Relaxed surfaces of Mg2Ni7 (C2/m)

Miller indices refer to the conventional cell with roughly a = 4.6 Å, b = 8.0 Å, c = 6.1 Å, beta = 105.3°. A slab's termination, or an adsorbate's site, needn't be the most stable one. Unless it was free, the lattice is the bulk crystal's, which may come from another functional.

A (001) slab (4 Mg and 14 Ni atoms, net moment 4.9 μB), relaxed in PBEsol:
18
Lattice="4.6085 0 0 2.2986 3.9943 0 0 0 24.2389" pbc="T T F"
Ni 2.662 0.712 7.21
Ni 4.962 2.042 7.21
Mg 2.656 3.376 7.565
Ni 1.504 1.388 9.181
Ni 3.809 1.383 9.187
Ni 4.954 3.383 9.181
Mg 2.65 3.387 10.736
Ni 2.645 0.732 11.204
Ni 4.953 2.067 11.204
Ni 1.873 2.067 13.035
Ni 4.181 3.402 13.035
Mg 4.176 0.747 13.502
Ni 1.872 0.751 15.058
Ni 5.322 2.746 15.058
Ni 3.017 2.752 15.052
Mg 4.17 0.758 16.674
Ni 1.864 2.092 17.029
Ni 4.164 3.422 17.029

A (010) slab (6 Mg and 21 Ni atoms, net moment 6.1 μB), relaxed in PBEsol with the first 9 atoms held:
27
Lattice="4.6141 0 0 1.592 5.8735 0 0 0 24.9519" pbc="T T F"
Ni 2.307 0 11.149
Mg 4.624 1.56 11.149
Mg 1.582 4.314 11.149
Ni 2.33 2.023 12.486
Ni 3.877 3.851 12.486
Ni 1.154 0 13.144
Ni 3.461 0 13.144
Ni 4.637 2.023 13.802
Ni 1.569 3.851 13.802
Ni 0 0 7.121
Mg 2.277 1.56 7.259
Mg 3.929 4.314 7.259
Ni 4.617 2.02 8.526
Ni 1.59 3.854 8.526
Ni 1.152 0.003 9.124
Ni 5.054 5.871 9.124
Ni 2.329 2.022 9.849
Ni 3.877 3.851 9.849
Mg 2.326 1.54 15.087
Mg 3.88 4.333 15.087
Ni 0 0 15.167
Ni 4.678 1.984 16.525
Ni 1.528 3.889 16.525
Ni 1.163 0.011 17.176
Ni 5.044 5.863 17.176
Ni 2.38 2.01 17.525
Ni 3.826 3.864 17.525

A (110) slab (6 Mg and 21 Ni atoms, net moment 6.7 μB), relaxed in PBEsol with the first 11 atoms held:
27
Lattice="4.6085 0 0 0.797 6.033 0 0 0 25.4839" pbc="T T F"
Ni 3.467 0.908 10.547
Mg 1.936 3.144 11.049
Ni 4.245 4.664 11.397
Mg 1.149 0.152 11.744
Ni 4.226 2.387 12.246
Ni 3.452 0.302 13.133
Ni 0.786 4.208 13.341
Ni 3.09 4.208 13.341
Ni 1.931 2.082 13.549
Ni 1.954 6.029 14.435
Mg 4.234 2.231 14.937
Mg 4.256 4.088 7.277
Ni 1.951 5.556 7.467
Mg 3.438 1.062 7.916
Ni 1.946 3.274 8.437
Ni 1.146 1.196 9.265
Ni 0.788 5.13 9.417
Ni 3.087 5.13 9.429
Ni 4.244 2.986 9.654
Ni 1.924 3.699 15.326
Mg 4.232 5.223 15.507
Ni 1.942 1.401 16.326
Ni 1.901 5.358 17.052
Ni 4.261 1.196 17.176
Ni 0.745 3.277 17.294
Ni 3.077 3.254 17.29
Ni 4.163 5.241 17.917

A (130) slab (20 Mg and 70 Ni atoms, net moment 22.6 μB), relaxed in PBEsol:
90
Lattice="7.9886 0 0 2.7585 11.8541 0 0 0 25.7371" pbc="T T F"
Ni 4.104 0.38 7.214
Ni 7.885 0.448 7.218
Ni 2.003 0.506 8.195
Mg 5.986 2.068 8.15
Ni 3.317 2.482 8.2
Ni 3.376 6.427 8.237
Mg 7.366 8.056 8.16
Ni 0.763 2.542 8.258
Ni 2.183 8.511 8.317
Ni 4.635 8.48 8.3
Mg 7.387 4.852 8.533
Mg 8.761 10.853 8.498
Ni 3.452 10.443 8.599
Ni 6.018 10.38 8.6
Ni 2.121 4.416 8.724
Ni 4.587 4.41 8.723
Ni 5.397 6.536 9.311
Ni 9.352 6.561 9.299
Ni 3.993 0.63 9.466
Ni 8.005 0.672 9.466
Ni 6.058 8.727 10.313
Ni 8.741 8.732 10.291
Ni 4.684 2.79 10.402
Ni 7.35 2.805 10.362
Mg 2.034 2.315 10.478
Ni 7.379 6.709 10.494
Mg 3.404 8.251 10.482
Ni 5.999 0.791 10.616
Ni 6.021 4.711 10.809
Ni 8.714 4.709 10.805
Mg 3.381 5.203 10.832
Ni 10.073 10.643 10.842
Mg 4.761 11.113 10.812
Ni 7.417 10.628 10.855
Ni 5.387 6.854 11.669
Ni 9.375 6.862 11.657
Ni 4.013 0.922 11.773
Ni 7.991 0.939 11.766
Ni 8.668 3.097 12.621
Mg 7.388 8.545 12.645
Ni 4.752 9.02 12.622
Ni 10.04 9.024 12.598
Mg 6.013 2.623 12.713
Ni 3.371 3.083 12.659
Ni 3.388 7.013 12.843
Ni 2.008 1.078 12.894
Mg 7.372 5.468 13.024
Ni 2.025 5.008 13.079
Ni 4.717 4.993 13.116
Ni 3.403 10.925 13.115
Ni 6.104 10.92 13.139
Mg 8.755 11.4 13.092
Ni 5.393 7.151 13.972
Ni 9.372 7.169 13.964
Ni 4.01 1.229 14.08
Ni 7.998 1.237 14.068
Mg 2.016 2.888 14.905
Ni 4.671 3.382 14.932
Ni 7.364 3.379 14.928
Mg 3.394 8.832 14.925
Ni 6.071 9.302 14.895
Ni 8.727 9.317 14.882
Ni 7.386 7.299 15.122
Ni 6.006 1.382 15.244
Ni 8.7 5.301 15.335
Mg 3.362 5.776 15.259
Mg 4.751 11.694 15.255
Ni 6.035 5.286 15.376
Ni 7.403 11.212 15.446
Ni 10.085 11.217 15.424
Ni 5.38 7.419 16.272
Ni 9.392 7.46 16.271
Ni 4.033 1.529 16.439
Ni 7.988 1.554 16.426
Ni 3.276 3.674 17.013
Ni 8.798 3.68 17.014
Ni 4.702 9.502 17.138
Ni 10.126 9.564 17.137
Mg 5.998 3.239 17.204
Mg 7.383 9.092 17.239
Ni 5.972 11.434 17.42
Ni 3.52 11.464 17.437
Ni 2.02 1.664 17.5
Ni 4.633 5.549 17.48
Ni 2.079 5.609 17.537
Ni 3.393 7.585 17.542
Mg 6.019 0.035 17.577
Mg 7.399 6.023 17.587
Ni 5.5 7.642 18.519
Ni 9.281 7.71 18.523

A (20-1) slab (10 Mg and 35 Ni atoms, net moment 11.7 μB), relaxed in PBEsol with the first 16 atoms held:
45
Lattice="7.1362 0 0 2.6756 6.6156 0 0 0 24.8924" pbc="T T F"
Mg 6.651 4.484 10.397
Ni 0.462 0.312 10.595
Mg 4.086 2.755 10.794
Ni 5.189 0.299 10.862
Ni 2.222 4.698 10.862
Ni 6.599 2.044 11.74
Ni 4.369 5.351 11.74
Ni 8.009 3.788 12.619
Ni 6.515 6.004 12.619
Mg 1.976 1.332 12.687
Ni 5.599 3.775 12.885
Mg 9.223 6.218 13.084
Ni 4.684 1.546 13.152
Ni 3.19 3.762 13.152
Ni 6.83 2.199 14.03
Ni 4.6 5.507 14.03
Ni 6.208 1.68 7.183
Ni 3.885 5.125 7.183
Mg 1.548 1.044 8.065
Ni 5.141 3.466 8.198
Ni 7.55 3.505 8.181
Ni 6.08 5.685 8.181
Mg 8.781 5.92 8.459
Ni 4.222 1.283 8.613
Ni 2.772 3.433 8.613
Ni 6.367 1.882 9.43
Ni 4.132 5.196 9.43
Ni 2.866 0.341 10.327
Ni 1.391 2.529 10.327
Mg 7.065 4.763 14.904
Ni 3.311 0.628 14.958
Ni 1.824 2.834 14.958
Ni 0.907 0.611 15.216
Mg 4.566 3.078 15.227
Ni 5.637 0.577 15.369
Ni 2.648 5.009 15.369
Ni 7.016 2.304 16.421
Ni 4.766 5.641 16.421
Ni 8.325 4.134 17.04
Ni 6.954 6.168 17.04
Mg 2.322 1.566 17.269
Ni 4.905 1.823 17.344
Ni 3.529 3.864 17.344
Ni 5.944 4.008 17.498
Mg 9.541 6.433 17.569

A (11-1) slab (6 Mg and 21 Ni atoms, net moment 6.9 μB), relaxed in PBEsol with the first 9 atoms held:
27
Lattice="4.6085 0 0 -1.5129 6.4298 0 0 0 24.314" pbc="T T F"
Mg 1.149 3.859 10.809
Ni 3.444 0.058 11.079
Ni 3.448 2.438 11.451
Ni 3.452 4.818 11.824
Mg 1.139 1.017 12.094
Ni 1.157 5.362 13.046
Ni -0.011 3.25 13.276
Ni 2.293 3.25 13.276
Ni 3.429 1.138 13.505
Mg 3.487 2.359 7.255
Ni 1.195 0.809 7.731
Ni -0.286 4.928 7.707
Ni 1.191 3.233 8.246
Mg 1.985 5.862 8.418
Ni 3.416 3.763 9.468
Ni 0.006 1.632 9.581
Ni 2.311 1.612 9.591
Ni -0.361 5.97 9.876
Mg -1.153 5.451 14.437
Ni 1.168 1.666 14.688
Ni 1.147 4.105 15.096
Ni 2.681 0.056 15.627
Mg 3.448 2.655 15.759
Ni 0.356 0.449 16.523
Ni 1.122 2.665 16.918
Ni -0.015 4.836 16.944
Ni 2.308 4.835 16.951

A (021) slab (16 Mg and 56 Ni atoms, net moment 18.1 μB), relaxed in PBEsol:
72
Lattice="7.1362 0 0 0.9247 9.1817 0 0 0 27.5827" pbc="T T F"
Ni 2.811 6.636 7.199
Ni 5.388 6.424 7.378
Ni 7.679 6.748 7.587
Mg 1.491 4.366 8.064
Mg 1.912 9.054 8.074
Ni 5.936 4.272 8.367
Ni 6.33 8.48 8.368
Ni 3.492 0.832 8.795
Ni 3.747 3.07 8.814
Ni 3.881 5.377 8.804
Ni 4.102 7.721 8.798
Ni 2.003 6.734 9.441
Mg 5.997 1.73 9.507
Ni 1.643 2.144 9.494
Mg 6.409 6.307 9.781
Ni 7.329 3.848 10.419
Ni 7.788 8.492 10.425
Ni 4.913 4.132 10.485
Ni 2.514 4.358 10.512
Ni 5.357 8.749 10.484
Ni 2.973 9.031 10.495
Mg 3.452 1.977 11.363
Mg 3.86 6.579 11.37
Ni 0.7 1.523 11.555
Ni 1.193 6.083 11.575
Ni 5.7 0.593 12.121
Ni 5.928 2.883 12.135
Ni 6.154 5.172 12.149
Ni 6.388 7.482 12.147
Ni 4.005 4.256 12.729
Ni 4.476 8.855 12.738
Mg 1.304 3.775 12.914
Mg 1.764 8.372 12.904
Ni 2.195 1.355 13.759
Ni 6.921 1.62 13.79
Ni 4.514 1.885 13.815
Ni 2.656 5.949 13.767
Ni 7.386 6.214 13.793
Ni 4.976 6.479 13.824
Mg 5.866 4.059 14.669
Mg 6.331 8.644 14.679
Ni 3.619 8.161 14.845
Ni 3.165 3.578 14.854
Ni 0.782 0.352 15.435
Ni 1.016 2.662 15.433
Ni 1.242 4.952 15.448
Ni 1.471 7.241 15.461
Ni 5.978 1.751 16.008
Ni 6.471 6.311 16.028
Mg 3.31 1.255 16.213
Mg 3.719 5.857 16.219
Ni 4.656 3.476 17.07
Ni 2.257 3.702 17.097
Ni 5.122 7.985 17.088
Ni 2.738 8.266 17.099
Ni 6.978 3.986 17.163
Ni 7.444 8.524 17.157
Mg 0.761 1.527 17.801
Ni 5.167 1.1 18.142
Ni 5.527 5.69 18.088
Mg 1.173 6.104 18.076
Ni 3.069 0.113 18.785
Ni 3.289 2.458 18.779
Ni 3.423 4.764 18.769
Ni 3.678 7.002 18.788
Ni 1.235 3.562 19.216
Ni 1.765 8.536 19.214
Mg 5.679 3.468 19.519
Mg 6.183 7.961 19.509
Ni 6.627 1.086 19.996
Ni 1.782 1.41 20.204
Ni 4.359 1.198 20.384

A (40-1) slab (18 Mg and 63 Ni atoms, net moment 22 μB), relaxed in PBEsol:
81
Lattice="7.9789 0 0 3.9895 11.7796 0 0 0 23.7788" pbc="T T F"
Ni 2.066 0.229 7.297
Ni 5.913 0.229 7.297
Ni 3.989 6.106 7.299
Mg 7.979 7.675 7.287
Ni 5.218 8.167 7.412
Ni 10.739 8.167 7.412
Mg 7.979 4.484 7.49
Ni 2.765 4.072 7.766
Ni 5.214 4.072 7.766
Ni 7.979 0.331 8.344
Mg 3.989 1.798 8.305
Ni 6.009 6.197 8.347
Ni 9.949 6.197 8.347
Ni 1.296 2.325 8.381
Ni 6.683 2.325 8.381
Mg 7.979 10.551 8.543
Ni 5.265 10.12 8.619
Ni 10.693 10.12 8.619
Ni 6.641 8.345 9.43
Ni 9.317 8.345 9.43
Ni 7.979 6.307 9.548
Ni 1.998 0.406 9.566
Ni 5.981 0.406 9.566
Mg 3.989 7.842 9.588
Ni 6.661 4.297 9.753
Ni 9.297 4.297 9.753
Mg 3.989 4.806 9.821
Ni 2.654 2.527 10.587
Ni 5.325 2.527 10.587
Ni 3.989 0.509 10.736
Mg 7.979 2.042 10.661
Ni 5.996 6.409 10.726
Ni 9.962 6.409 10.726
Ni 6.649 10.272 10.873
Ni 9.309 10.272 10.873
Mg 3.989 10.754 10.879
Mg 7.979 8.033 11.756
Ni 5.35 8.512 11.758
Ni 10.607 8.512 11.758
Ni 1.995 0.601 11.889
Ni 5.984 0.601 11.889
Ni 3.989 6.491 11.889
Ni 2.629 4.47 12.021
Ni 5.35 4.47 12.021
Mg 7.979 4.949 12.023
Mg 3.989 2.228 12.899
Ni 1.33 2.71 12.906
Ni 6.649 2.71 12.906
Ni 7.979 0.693 13.043
Ni 5.996 6.573 13.053
Ni 9.962 6.573 13.053
Mg 7.979 10.94 13.117
Ni 5.325 10.455 13.192
Ni 10.633 10.455 13.192
Mg 3.989 8.176 13.958
Ni 6.661 8.685 14.026
Ni 9.297 8.685 14.026
Ni 1.992 0.796 14.213
Ni 5.987 0.796 14.213
Mg 3.989 5.14 14.191
Ni 7.979 6.675 14.231
Ni 6.641 4.637 14.349
Ni 9.317 4.637 14.349
Mg 7.979 2.431 15.235
Ni 2.714 2.862 15.16
Ni 5.265 2.862 15.16
Ni 3.989 0.871 15.435
Ni 6.009 6.785 15.432
Ni 9.949 6.785 15.432
Ni 6.683 10.656 15.398
Ni 9.275 10.656 15.398
Mg 3.989 11.184 15.474
Ni 5.214 8.91 16.013
Ni 10.744 8.91 16.013
Mg 7.979 8.498 16.289
Ni 2.761 4.815 16.367
Ni 5.218 4.815 16.367
Ni 1.923 0.973 16.481
Ni 6.056 0.973 16.481
Mg 7.979 5.306 16.492
Ni 3.989 6.876 16.48

A (100) slab (10 Mg and 35 Ni atoms, net moment 11.3 μB), relaxed in PBEsol with the first 18 atoms held:
45
Lattice="6.0854 0 0 0 7.9789 0 0 0 25.0552" pbc="T T F"
Ni 5.18 1.995 10.5
Ni 5.18 5.984 10.5
Ni 2.92 1.336 11.106
Ni 2.92 6.642 11.106
Mg 3.37 3.989 11.215
Ni 4.878 0 11.613
Mg 0.301 3.989 12.012
Ni 0.751 1.336 12.121
Ni 0.751 6.642 12.121
Ni 4.577 1.995 12.727
Ni 4.577 5.984 12.727
Ni 2.317 2.653 13.333
Ni 2.317 5.326 13.333
Mg 2.767 0 13.442
Ni 4.275 3.989 13.84
Mg 5.783 0 14.238
Ni 0.148 2.653 14.348
Ni 0.148 5.326 14.348
Ni 0.203 0 7.196
Mg 1.525 3.989 7.663
Ni 1.972 1.25 8.052
Ni 1.972 6.728 8.052
Ni 5.811 1.943 8.264
Ni 5.811 6.036 8.264
Mg 4.089 0 8.938
Ni 3.551 2.729 8.933
Ni 3.551 5.25 8.933
Ni 5.516 3.989 9.298
Mg 0.842 0 9.902
Ni 1.352 2.669 9.933
Ni 1.352 5.31 9.933
Ni 3.976 1.974 14.981
Ni 3.976 6.005 14.981
Ni 1.719 1.334 15.54
Mg 2.232 3.989 15.533
Ni 1.719 6.645 15.54
Ni 3.642 0 16.211
Ni 5.607 1.281 16.547
Mg 5.084 3.989 16.463
Ni 5.607 6.698 16.547
Ni 3.308 2.096 17.201
Ni 3.308 5.883 17.201
Ni 1.109 2.777 17.405
Ni 1.109 5.202 17.405
Mg 1.529 0 17.795

A (13-1) slab (20 Mg and 70 Ni atoms, net moment 22.9 μB), relaxed in PBEsol:
90
Lattice="6.6054 0 0 -0.2722 14.6684 0 0 0 25.4787" pbc="T T F"
Ni 1.451 1.552 7.178
Mg 1.793 5.751 7.632
Mg 4.953 13.077 7.644
Ni 5.918 1.129 8.008
Ni 0.344 3.452 7.953
Ni 2.477 8.474 8.004
Ni 3.504 10.733 7.959
Ni 2.634 3.169 8.25
Ni 0.797 14.256 8.245
Ni 4.237 7.023 8.256
Ni 5.741 10.443 8.28
Mg 3.441 0.671 8.92
Ni 5.983 5.354 8.917
Ni 2.533 12.625 8.924
Ni 4.928 2.999 8.963
Mg 0.039 8.008 8.995
Ni 1.486 10.297 8.988
Ni 3.682 4.988 9.266
Ni 0.217 12.255 9.274
Mg 0.796 1.864 9.884
Ni 1.378 4.529 9.899
Ni 2.437 6.976 9.883
Mg 3.942 9.202 9.932
Ni 4.534 11.83 9.921
Ni 5.591 14.273 9.883
Ni 3.159 3.033 10.495
Ni 4.747 6.67 10.49
Ni 6.312 10.34 10.521
Ni 1.299 13.96 10.483
Ni 4.943 1.481 11.051
Ni 0.467 6.389 11.097
Ni 1.505 8.814 11.125
Ni 3.622 13.714 11.081
Mg 5.605 4.132 11.24
Mg 2.158 11.459 11.277
Ni 2.634 1.043 11.601
Ni 5.803 8.384 11.653
Mg 2.853 5.325 11.996
Mg 6.01 12.65 12.022
Ni 0.305 0.588 12.12
Ni 1.393 3.081 12.156
Ni 3.472 7.927 12.162
Ni 4.551 10.416 12.2
Ni 3.699 2.759 12.722
Ni 5.278 6.437 12.739
Ni 1.839 13.771 12.739
Ni 0.251 10.115 12.757
Ni 6.004 2.458 13.279
Ni 0.478 4.947 13.317
Ni 2.556 9.792 13.323
Ni 3.645 12.286 13.358
Mg 4.546 0.224 13.456
Mg 1.097 7.548 13.483
Ni 4.752 4.489 13.826
Ni 1.316 11.831 13.878
Mg 1.792 1.414 14.201
Mg 4.95 8.742 14.239
Ni 2.445 4.059 14.353
Ni 3.483 6.484 14.382
Ni 5.613 11.393 14.428
Ni 0.056 13.828 14.398
Ni 4.244 2.534 14.957
Ni 5.809 6.203 14.989
Ni 0.791 9.841 14.984
Ni 2.378 13.582 14.996
Mg 0.008 3.672 15.546
Ni 6.021 1.044 15.558
Ni 1.513 5.898 15.595
Ni 2.571 8.345 15.58
Mg 3.154 11.01 15.594
Ni 4.692 13.269 15.596
Ni 3.733 0.619 16.205
Ni 0.268 7.885 16.213
Ni 2.464 2.576 16.491
Mg 3.911 4.866 16.484
Ni 5.627 9.874 16.516
Ni 1.417 0.249 16.555
Ni 4.572 7.52 16.561
Mg 0.509 12.203 16.559
Ni 4.814 2.431 17.198
Ni 6.318 5.851 17.223
Ni 1.316 9.705 17.229
Ni 2.881 13.286 17.233
Ni 0.446 2.141 17.52
Ni 1.473 4.4 17.475
Ni 3.605 9.422 17.525
Ni 4.637 11.744 17.471
Mg 2.157 7.122 17.847
Mg 5.33 14.465 17.834
Ni 2.499 11.322 18.301
